Relaxed structures from a DFT study of an N vacancy near the interface of SiO2 on Si3N4

They can include metastable forms and reference structures, such as a clean host or a free molecule. Learned potentials proposed many of the starting structures, and made any amorphous part.

A periodic cell (H11N80O75Si97, charge -1), relaxed in r2SCAN:
263
Lattice="11.3 0 0 0 11.3 0 0.0291 0.0511 25.4063" pbc="T T T"
O 6.256 10.134 0.118
Si 6.822 8.612 0.234
O 8.973 5.962 0.328
O 10.458 10.609 0.278
Si 1.073 7.939 0.374
Si 3.166 9.773 0.382
N 10.676 7.931 0.535
Si 9.635 2.307 0.619
O 11.13 2.945 0.767
O 4.992 5.911 0.812
N 4.103 8.355 0.859
Si 1.174 1.984 0.992
N 1.638 9.422 1.031
Si 6.133 4.804 1.087
N 3.796 11.198 1.091
Si 3.54 3.758 1.215
Si 1.499 5.829 1.194
N 8.327 3.169 1.252
Si 5.516 10.943 1.272
Si 9.977 6.651 1.418
N 6.296 1.062 1.61
O 2.586 2.498 1.582
N 5.124 3.514 1.734
N 9.275 0.949 1.766
N 6.589 7.978 1.831
Si 10.598 11.188 1.833
N 11.2 5.511 1.861
Si 7.795 1.658 2.029
N 2.727 4.982 2.11
N 0.649 0.946 2.204
N 7.114 5.303 2.423
Si 5.003 8.455 2.392
Si 5.561 2.184 2.737
Si 1.247 9.373 2.739
Si 8.079 3.939 2.781
N 5.215 10.099 2.793
Si 7.372 6.941 2.95
N 9.125 7.103 2.906
N 10.897 9.952 2.916
Si 3.785 11.099 2.893
H 10.242 9.192 3.045
N 1.32 7.862 3.332
N 7.13 2.581 3.39
Si 11.031 4.687 3.376
H 3.405 7.265 3.544
N 4.346 1.322 3.645
N 0.938 3.504 3.628
N 2.403 10.378 3.551
N 9.537 3.903 3.695
Si 2.423 4.389 3.699
N 4.364 7.556 3.707
Si 0.724 1.789 3.805
H 9.714 1.833 4.02
N 10.494 1.402 4.486
Si 9.667 6.719 4.527
N 11.159 5.981 4.607
N 6.797 7.384 4.575
N 2.422 5.765 4.655
Si 1.304 7.012 4.712
N 1.951 1.263 4.939
N 3.461 3.62 4.874
Si 3.526 1.964 5.075
N 8.438 5.555 5.124
Si 1.913 10.828 5.133
H 7.442 2.481 5.193
Si 5.208 7.251 5.159
Si 9.077 4.03 5.421
N 0.346 10.481 5.684
Si 10.302 0.369 5.775
N 9.258 7.793 5.834
N 8.093 2.729 5.948
Si 3.283 5.043 5.885
Si 7.775 6.851 5.906
N 4.844 5.714 6.032
H 10.937 4.941 6.323
N 1.855 7.703 6.274
N 3.065 10.188 6.268
N 8.938 10.717 6.26
H 5.553 10.741 6.381
N 10.22 4.291 6.63
N 5.054 8.321 6.567
N 4.174 1.603 6.667
Si 3.334 8.554 6.822
Si 9.294 9.106 6.87
Si 4.286 11.188 6.949
N 10.726 0.885 7.337
N 2.284 5.173 7.344
Si 5.783 5.304 7.423
N 6.998 6.585 7.393
Si 0.353 10.669 7.385
Si 7.484 2.524 7.533
N 6.076 3.576 7.635
N 7.697 9.197 7.731
Si 7.996 10.928 7.733
Si 1.855 6.799 7.757
Si 6.327 8.17 7.841
N 6.812 0.901 7.911
N 10.759 9.308 7.949
Si 4.686 2.589 8.079
N 1.631 0.234 8.161
Si 10.267 3.82 8.231
N 0.598 3.179 8.291
Si 0.536 1.52 8.421
N 3.186 7.699 8.364
N 8.932 2.752 8.512
Si 1.976 4.084 8.617
N 4.232 10.889 8.685
N 3.277 3.105 8.892
N 4.92 5.553 8.866
N 0.598 6.967 8.957
Si 5.68 0.406 9.23
N 8.883 11.197 9.188
Si 0.246 8.62 9.291
Si 2.61 10.988 9.431
Si 4.32 7.028 9.456
N 5.637 8.167 9.472
Si 9.413 1.496 9.587
N 10.234 4.876 9.588
H 5.317 4.996 9.615
N 5.122 1.896 9.712
N 1.705 9.568 9.871
N 11.096 1.295 9.989
H 9.371 4.873 10.111
N 1.729 4.854 10.161
Si 0.261 5.756 10.204
N 6.471 10.679 10.306
Si 3.584 2.312 10.418
N 2.433 1.003 10.684
Si 8.06 11.205 10.674
Si 5.875 9.163 10.841
N 10.911 8.702 10.891
N 8.445 1.604 10.991
H 8.807 7.059 11.044
N 3.886 6.506 11.055
Si 0.665 0.876 11.382
Si 2.94 5.037 11.355
Si 1.183 9.226 11.464
N 3.675 3.486 11.724
N 11.177 6.263 11.848
Si 9.988 7.553 11.765
O 7.049 8.758 11.932
N 4.477 9.195 11.923
N 8.713 10.773 12.233
Si 3.773 7.656 12.325
N 0.956 10.685 12.29
N 2.043 8.029 12.415
Si 9.089 1.186 12.496
N 10.789 1.605 12.614
O 2.24 5.423 12.789
O 5.612 4.748 12.94
Si 1.161 6.624 12.946
Si 7.448 9.953 13.001
N 6.096 11.077 13.05
Si 4.532 3.544 13.262
N 9.631 8.172 13.325
Si 4.617 10.259 13.328
H 10.191 8.997 13.518
O 5.42 2.255 13.611
O 3.262 11.13 13.558
O 8.054 1.648 13.691
N 4.667 7.068 13.767
Si 1.697 10.741 13.82
Si 6.015 5.972 13.92
O 7.469 6.756 13.908
Si 6.521 1.158 13.972
Si 0.113 1.882 14.154
O 1.202 3.066 14.21
O 0.855 6.879 14.535
Si 8.432 7.95 14.523
O 0.899 0.551 14.648
O 3.608 3.733 14.635
O 1.513 9.426 14.718
N 7.593 9.453 14.651
N 4.866 9.558 14.914
O 10.259 2.181 15.227
O 6.188 5.161 15.328
Si 4.535 7.93 15.259
Si 2.26 3.262 15.436
O 6.41 0.541 15.488
Si 1.542 8.014 15.49
Si 6.313 10.197 15.634
O 3.07 7.636 15.855
O 9.141 7.762 15.965
O 2.432 1.83 16.245
O 5.653 7.404 16.344
O 1.543 4.325 16.487
Si 6.344 5.967 16.717
Si 10.241 1.975 16.823
O 10.52 5.759 16.806
O 0.842 8.195 16.93
O 8.747 1.541 17.19
Si 9.324 6.763 17.221
O 6.216 9.947 17.242
O 0.083 0.935 17.278
O 7.849 6.072 17.31
Si 1.69 0.857 17.38
Si 0.218 4.641 17.418
O 1.953 10.533 17.533
O 10.587 3.341 17.579
O 5.5 5.14 17.777
Si 1.201 9.212 18.161
O 4.699 2.781 18.301
Si 7.981 1.771 18.587
O 7.284 3.238 18.646
Si 5.845 10.752 18.606
O 4.385 0.144 18.672
O 6.832 0.692 18.741
O 2.272 1.555 18.725
Si 5.797 3.894 18.749
O 9.676 7.458 18.654
O 11.056 9.672 18.748
O 0.572 5.093 18.913
Si 3.853 1.628 19.07
O 2.032 8.369 19.306
Si 9.953 8.793 19.555
O 9.062 1.438 19.734
O 8.518 9.495 19.778
O 5.997 9.815 19.922
O 5.668 4.571 20.202
O 3.743 6.482 20.274
Si 0.711 4.886 20.514
O 3.992 2.089 20.606
Si 2.423 7.4 20.585
O 1.839 3.734 20.662
Si 7.325 9.776 20.86
O 1.233 6.355 20.997
Si 4.752 5.525 21.136
O 10.577 8.67 21.055
Si 8.952 0.916 21.269
O 10.634 4.417 21.286
Si 3.103 3.126 21.475
O 7.645 11.251 21.501
O 10.223 11.281 21.628
O 2.786 8.303 21.885
O 3.934 4.42 22.009
O 5.684 6.456 22.044
O 7.173 8.639 21.997
O 8.886 2.337 22.055
Si 10.795 9.861 22.172
Si 10 3.457 22.477
O 1.059 10.096 22.488
O 2.569 2.176 22.646
Si 6.721 7.348 22.903
O 11.2 2.503 22.978
Si 2.12 9.062 23.156
O 8.028 6.45 23.254
O 10.052 9.353 23.497
Si 1.371 2.678 23.584
O 1.508 4.34 23.591
O 9.324 4.308 23.687
O 1.323 8.04 24.133
O 3.179 9.82 24.132
O 3.494 6.461 24.184
Si 8.313 5.354 24.432
N 6.018 7.759 24.406
Si 2.496 5.179 24.591
H 9.45 1.849 24.676
O 1.512 1.687 24.853
O 3.558 3.996 25.017
O 6.901 4.759 25.007
Si 9.928 9.251 25.105
Si 4.61 7.14 25.188
O 8.391 8.869 25.328

A periodic cell (H11N80O75Si97, charge -1), relaxed in r2SCAN:
263
Lattice="11.3 0 0 0 11.3 0 0.0291 0.0511 25.4063" pbc="T T T"
Si 1.177 7.597 0.101
O 6.338 10.132 0.131
Si 6.914 8.612 0.239
Si 3.164 9.723 0.317
O 10.529 10.55 0.291
O 8.997 5.841 0.375
N 10.764 7.764 0.392
Si 9.623 2.268 0.64
O 4.985 5.925 0.746
N 4.175 8.359 0.803
O 11.065 2.986 0.868
N 1.674 9.212 0.911
Si 1.154 2.086 1.027
Si 6.113 4.809 1.038
N 3.767 11.156 1.059
N 8.29 3.109 1.24
Si 5.501 10.918 1.237
Si 3.414 3.998 1.257
Si 10.011 6.6 1.393
N 6.241 1.068 1.545
N 5.027 3.556 1.644
O 2.519 2.683 1.655
N 9.257 0.885 1.78
N 6.622 7.968 1.825
Si 10.629 11.148 1.827
Si 7.755 1.608 2.017
N 11.245 5.56 1.991
Si 1.511 6.402 1.999
N 0.67 0.943 2.184
N 2.705 5.146 2.303
N 7.092 5.286 2.401
Si 5.024 8.432 2.354
Si 5.48 2.2 2.64
Si 1.294 9.246 2.588
Si 8.034 3.903 2.755
N 5.207 10.078 2.771
Si 3.758 11.052 2.848
Si 7.384 6.922 2.937
N 9.137 7.093 2.891
H 10.267 9.115 2.949
N 10.969 9.843 2.858
N 1.414 7.668 3.26
N 7.048 2.567 3.352
Si 10.999 4.643 3.416
H 3.59 6.951 3.486
N 2.386 10.255 3.5
N 4.294 1.304 3.584
N 0.903 3.47 3.713
N 9.496 3.863 3.687
N 4.399 7.518 3.689
Si 0.718 1.74 3.803
Si 2.392 4.337 3.791
H 9.709 1.79 4.009
N 10.482 1.323 4.454
Si 9.649 6.707 4.52
N 6.821 7.372 4.58
N 11.146 5.982 4.659
N 2.403 5.713 4.762
Si 1.303 6.95 4.804
N 1.953 1.183 4.908
N 3.447 3.569 4.933
Si 3.524 1.904 5.058
N 8.431 5.534 5.118
Si 1.903 10.75 5.083
H 7.397 2.452 5.176
Si 5.235 7.224 5.153
Si 9.039 3.995 5.41
N 0.34 10.415 5.663
Si 10.297 0.315 5.76
N 9.261 7.767 5.842
N 8.061 2.689 5.925
Si 3.309 4.994 5.949
Si 7.783 6.828 5.915
N 4.866 5.68 6.032
N 3.071 10.146 6.233
H 10.876 4.937 6.313
N 1.834 7.709 6.296
N 8.933 10.679 6.26
H 5.556 10.697 6.372
N 10.192 4.248 6.614
N 5.063 8.285 6.566
N 4.176 1.555 6.654
Si 3.349 8.531 6.824
Si 9.296 9.075 6.878
Si 4.286 11.146 6.933
N 10.74 0.846 7.308
N 2.3 5.161 7.39
Si 5.8 5.27 7.429
N 7.011 6.553 7.403
Si 0.364 10.631 7.365
Si 7.476 2.482 7.521
N 6.073 3.539 7.635
N 7.702 9.164 7.742
Si 7.996 10.895 7.734
Si 1.855 6.782 7.783
Si 6.335 8.136 7.849
N 6.807 0.862 7.902
N 10.762 9.281 7.949
N 1.637 0.199 8.145
Si 4.681 2.548 8.068
Si 10.262 3.783 8.215
N 0.596 3.148 8.271
Si 0.538 1.484 8.402
N 3.194 7.681 8.362
N 8.93 2.709 8.491
Si 1.967 4.049 8.633
N 4.23 10.845 8.671
N 3.275 3.074 8.884
N 4.929 5.525 8.866
N 0.599 6.944 8.972
Si 5.676 0.367 9.219
N 8.884 11.171 9.184
Si 0.243 8.602 9.298
Si 2.611 10.959 9.422
Si 4.327 6.999 9.457
N 5.642 8.136 9.475
Si 9.412 1.468 9.584
N 10.233 4.84 9.573
H 5.307 4.959 9.617
N 5.117 1.856 9.7
N 1.704 9.543 9.868
N 11.098 1.265 9.972
H 9.35 4.883 10.062
N 1.713 4.809 10.175
Si 0.251 5.721 10.209
N 6.473 10.65 10.299
Si 3.587 2.283 10.413
N 2.433 0.978 10.671
Si 8.06 11.181 10.672
Si 5.878 9.137 10.842
N 10.91 8.685 10.894
N 8.449 1.582 10.986
N 3.879 6.478 11.049
H 8.806 7.044 11.042
Si 0.666 0.854 11.37
Si 2.935 5.007 11.357
Si 1.185 9.205 11.464
N 3.684 3.462 11.716
N 11.169 6.239 11.845
Si 9.985 7.536 11.767
O 7.053 8.738 11.931
N 4.477 9.172 11.916
N 8.716 10.752 12.228
Si 3.774 7.632 12.32
N 0.961 10.668 12.282
N 2.043 8.002 12.403
Si 9.096 1.165 12.492
N 10.796 1.589 12.602
O 2.237 5.4 12.787
O 5.625 4.733 12.927
Si 1.158 6.601 12.939
Si 7.451 9.934 13.001
N 6.1 11.06 13.04
Si 4.546 3.529 13.255
N 9.633 8.159 13.323
Si 4.621 10.242 13.319
H 10.197 8.981 13.516
O 3.272 11.124 13.539
O 5.433 2.239 13.601
O 8.063 1.624 13.689
N 4.673 7.046 13.755
Si 1.709 10.734 13.809
Si 6.027 5.956 13.909
O 7.477 6.746 13.891
Si 6.527 1.137 13.967
Si 0.131 1.877 14.139
O 1.231 3.052 14.18
O 0.849 6.866 14.522
Si 8.435 7.936 14.523
O 0.91 0.543 14.637
O 3.626 3.732 14.624
O 1.534 9.41 14.691
N 7.591 9.437 14.651
N 4.864 9.539 14.902
O 10.288 2.199 15.215
Si 4.537 7.91 15.247
O 6.215 5.149 15.316
Si 2.272 3.263 15.422
O 6.408 0.521 15.481
Si 1.546 8.002 15.47
Si 6.306 10.179 15.634
O 3.07 7.611 15.836
O 9.143 7.748 15.961
O 2.449 1.837 16.235
O 5.659 7.389 16.326
O 1.545 4.327 16.461
Si 6.353 5.955 16.709
Si 10.264 1.981 16.812
O 10.524 5.756 16.815
O 0.838 8.204 16.898
O 8.766 1.54 17.152
Si 9.331 6.763 17.23
O 6.191 9.932 17.24
O 0.103 0.938 17.262
O 7.851 6.074 17.32
Si 1.711 0.863 17.37
Si 0.236 4.643 17.419
O 1.982 10.539 17.49
O 10.607 3.34 17.581
O 5.491 5.121 17.746
Si 1.231 9.219 18.122
O 4.703 2.774 18.327
Si 7.991 1.768 18.545
O 7.293 3.233 18.592
O 9.693 7.475 18.65
Si 5.854 10.745 18.61
O 4.396 0.139 18.715
O 6.849 0.683 18.696
O 2.285 1.55 18.723
Si 5.812 3.892 18.733
O 11.097 9.681 18.727
O 0.616 5.101 18.904
Si 3.858 1.624 19.102
O 2.091 8.366 19.227
Si 9.991 8.814 19.542
O 9.072 1.454 19.694
O 8.563 9.535 19.752
O 6.038 9.809 19.922
O 5.732 4.594 20.176
O 3.831 6.529 20.253
Si 0.769 4.919 20.511
Si 2.499 7.441 20.532
O 3.994 2.088 20.637
O 1.897 3.766 20.659
Si 7.377 9.798 20.846
O 1.315 6.393 20.963
O 10.617 8.698 21.04
Si 4.835 5.566 21.115
Si 8.974 0.945 21.234
O 10.679 4.454 21.265
Si 3.158 3.181 21.496
O 7.663 11.286 21.474
O 10.236 11.306 21.587
O 2.858 8.422 21.77
O 8.935 2.366 22.014
O 4.011 4.472 21.987
O 5.804 6.479 22.005
O 7.278 8.659 21.987
Si 10.843 9.907 22.14
O 1.113 10.219 22.372
Si 10.054 3.476 22.45
O 2.647 2.308 22.73
Si 6.826 7.365 22.887
O 11.257 2.53 22.957
Si 2.175 9.178 23.034
O 8.122 6.46 23.27
O 1.43 4.496 23.48
O 10.108 9.402 23.476
Si 1.403 2.84 23.596
O 9.349 4.284 23.675
O 1.285 8.184 23.924
O 3.597 6.607 24.027
O 3.232 9.856 24.07
Si 8.35 5.327 24.425
Si 2.242 5.609 24.438
N 6.131 7.776 24.392
H 9.52 1.805 24.687
O 1.518 1.868 24.889
O 6.913 4.755 24.976
O 3.139 4.379 25.139
Si 4.68 7.173 25.099
Si 10.047 9.183 25.078
O 8.502 8.842 25.397

A periodic cell (H11N80O75Si97, net moment 1 μB), relaxed in r2SCAN:
263
Lattice="11.3 0 0 0 11.3 0 0.0291 0.0511 25.4063" pbc="T T T"
O 6.276 10.163 0.143
Si 1.055 7.899 0.185
O 8.975 5.916 0.341
Si 6.846 8.644 0.257
O 10.456 10.601 0.32
Si 3.181 9.765 0.35
N 10.68 7.893 0.462
Si 9.614 2.279 0.662
O 11.075 2.959 0.876
O 5.015 5.972 0.902
N 4.128 8.404 0.927
N 1.633 9.36 0.92
Si 1.134 2.015 1.026
Si 3.513 3.917 1.133
Si 6.131 4.827 1.119
N 3.77 11.19 1.087
N 8.3 3.141 1.269
Si 5.502 10.968 1.276
Si 9.969 6.64 1.399
O 2.553 2.643 1.464
N 6.252 1.107 1.58
N 9.256 0.915 1.826
N 5.063 3.58 1.756
Si 1.496 6.344 1.825
N 11.219 5.577 1.926
N 6.625 8.019 1.86
Si 10.608 11.165 1.872
Si 7.762 1.642 2.055
N 2.679 5.092 2.087
N 0.674 0.927 2.227
N 7.134 5.316 2.441
Si 5.043 8.496 2.434
Si 1.287 9.286 2.62
Si 5.506 2.218 2.71
Si 8.062 3.928 2.792
N 5.225 10.14 2.815
N 9.146 7.127 2.904
N 10.956 9.844 2.884
Si 3.76 11.08 2.883
Si 7.396 6.958 2.966
H 10.259 9.111 2.974
N 1.457 7.643 3.102
N 7.079 2.588 3.396
Si 11.023 4.662 3.376
H 3.592 7.025 3.518
N 2.392 10.261 3.525
N 4.291 1.322 3.602
N 0.942 3.483 3.623
N 9.535 3.885 3.693
Si 2.443 4.339 3.66
N 4.41 7.574 3.736
Si 0.72 1.763 3.82
H 9.709 1.81 4.018
N 10.486 1.366 4.475
Si 9.678 6.721 4.531
N 2.47 5.729 4.609
N 11.189 6.006 4.602
N 6.842 7.393 4.596
Si 1.356 6.952 4.692
N 1.954 1.209 4.916
N 3.466 3.586 4.853
Si 3.522 1.93 5.066
N 8.465 5.552 5.122
Si 1.903 10.777 5.108
H 7.428 2.484 5.19
Si 5.259 7.241 5.179
Si 9.078 4.016 5.422
N 0.34 10.441 5.665
Si 10.296 0.342 5.774
N 9.291 7.779 5.848
N 8.093 2.718 5.939
Si 3.312 5.012 5.866
Si 7.81 6.842 5.927
N 4.869 5.692 6.01
N 1.875 7.705 6.192
N 3.081 10.17 6.231
H 10.947 4.931 6.324
N 8.937 10.696 6.255
H 5.56 10.727 6.356
N 4.18 1.586 6.647
N 10.236 4.268 6.613
N 5.082 8.31 6.566
Si 3.365 8.547 6.789
Si 9.31 9.095 6.88
Si 4.296 11.173 6.931
N 10.743 0.868 7.316
N 2.28 5.163 7.296
Si 5.796 5.284 7.418
N 7.011 6.565 7.397
Si 0.365 10.655 7.371
Si 7.491 2.505 7.528
N 6.084 3.56 7.627
Si 1.845 6.791 7.707
N 7.713 9.176 7.736
Si 7.998 10.911 7.732
N 6.814 0.884 7.897
Si 6.344 8.153 7.852
N 10.774 9.299 7.94
N 1.644 0.216 8.139
Si 4.694 2.572 8.066
Si 10.277 3.799 8.218
N 0.609 3.162 8.268
N 3.178 7.686 8.308
Si 0.548 1.503 8.409
N 8.943 2.73 8.495
Si 1.982 4.075 8.589
N 4.238 10.867 8.662
N 4.907 5.546 8.839
N 3.284 3.099 8.864
N 0.598 6.955 8.911
Si 5.682 0.387 9.216
N 8.889 11.183 9.178
Si 0.26 8.608 9.28
Si 4.307 7.022 9.43
Si 2.619 10.971 9.417
N 5.626 8.156 9.46
Si 9.418 1.48 9.584
N 10.237 4.868 9.56
H 5.289 4.991 9.598
N 5.119 1.877 9.69
N 1.721 9.547 9.855
N 11.103 1.278 9.97
N 1.735 4.85 10.126
H 9.384 4.844 10.1
Si 0.264 5.746 10.176
N 6.474 10.661 10.289
Si 3.584 2.302 10.397
N 2.437 0.991 10.659
Si 8.062 11.188 10.666
Si 5.874 9.15 10.835
N 10.923 8.688 10.873
N 8.448 1.589 10.981
N 3.875 6.499 11.024
H 8.808 7.059 11.026
Si 2.939 5.024 11.33
Si 0.668 0.86 11.368
Si 1.194 9.211 11.452
N 3.678 3.476 11.696
Si 9.991 7.544 11.749
N 11.18 6.251 11.817
O 7.052 8.745 11.917
N 4.474 9.181 11.908
N 8.715 10.755 12.22
Si 3.775 7.64 12.308
N 0.967 10.672 12.271
N 2.046 8.012 12.4
Si 9.091 1.168 12.489
N 10.792 1.587 12.593
O 2.237 5.405 12.761
O 5.622 4.737 12.888
Si 1.159 6.606 12.924
Si 7.451 9.937 12.992
N 6.097 11.058 13.038
Si 4.546 3.535 13.233
N 9.645 8.16 13.311
Si 4.619 10.237 13.32
H 10.208 8.982 13.51
O 5.429 2.243 13.587
O 3.267 11.111 13.551
O 8.058 1.623 13.686
N 4.673 7.042 13.737
O 7.48 6.755 13.848
Si 1.7 10.725 13.806
Si 6.036 5.959 13.868
Si 6.52 1.139 13.962
Si 0.126 1.872 14.128
O 1.233 3.04 14.158
O 0.844 6.856 14.51
Si 8.438 7.93 14.503
O 0.899 0.536 14.631
O 3.624 3.736 14.606
N 7.599 9.434 14.64
O 1.504 9.406 14.694
N 4.871 9.524 14.899
O 10.281 2.199 15.201
Si 4.535 7.893 15.237
O 6.245 5.138 15.262
Si 2.275 3.249 15.396
O 6.4 0.518 15.477
Si 1.537 7.992 15.462
Si 6.311 10.171 15.623
O 3.063 7.606 15.819
O 9.12 7.714 15.951
O 2.463 1.82 16.209
O 5.636 7.345 16.327
O 1.529 4.298 16.442
Si 6.342 5.908 16.675
Si 10.258 1.953 16.792
O 10.507 5.731 16.814
O 0.841 8.178 16.903
O 8.771 1.483 17.147
O 0.106 0.918 17.232
Si 9.305 6.731 17.221
O 6.203 9.916 17.232
Si 1.712 0.846 17.335
O 7.825 6.042 17.325
Si 0.218 4.608 17.393
O 1.972 10.519 17.493
O 10.585 3.311 17.574
O 5.477 4.997 17.652
Si 1.217 9.201 18.122
Si 8.007 1.724 18.541
O 4.707 2.782 18.593
O 7.326 3.196 18.591
O 9.675 7.443 18.645
Si 5.851 10.725 18.597
O 4.389 0.114 18.691
O 6.847 0.66 18.713
O 2.271 1.543 18.689
O 11.079 9.649 18.737
Si 5.872 3.894 18.752
O 0.621 5.045 18.884
Si 3.816 1.555 19.163
O 2.076 8.362 19.253
Si 9.97 8.774 19.544
O 9.087 1.407 19.695
O 8.538 9.477 19.787
O 6.017 9.802 19.924
O 5.929 4.778 20.105
O 3.792 6.464 20.215
Si 0.717 4.899 20.487
Si 2.474 7.392 20.519
O 1.823 3.741 20.745
O 3.774 1.84 20.752
O 1.27 6.365 20.942
Si 7.345 9.776 20.861
Si 4.869 5.555 21.039
O 10.599 8.668 21.049
Si 8.99 0.914 21.235
O 10.621 4.483 21.26
Si 3.093 3.093 21.504
O 7.686 11.251 21.494
O 10.273 11.298 21.605
O 4.157 4.29 21.788
O 2.855 8.293 21.821
O 8.936 2.342 22.012
O 7.163 8.656 22.018
O 5.631 6.484 22.103
Si 10.837 9.875 22.14
Si 9.988 3.511 22.441
O 1.113 10.102 22.428
O 2.609 2.485 22.898
Si 6.701 7.379 22.929
O 11.237 2.653 22.98
Si 2.167 9.051 23.072
O 8.003 6.475 23.28
O 10.1 9.408 23.49
O 9.262 4.313 23.653
Si 1.304 2.799 23.781
Si 2.887 5.108 23.949
O 1.298 8.01 23.981
O 3.212 9.76 24.105
O 1.395 4.397 24.254
Si 8.284 5.356 24.432
O 3.435 6.614 24.36
N 6.024 7.788 24.45
H 9.485 1.823 24.708
O 1.364 1.625 24.895
O 3.762 4.15 24.948
O 6.874 4.779 25.031
Si 9.94 9.267 25.086
Si 4.641 7.199 25.283
O 8.408 8.882 25.315
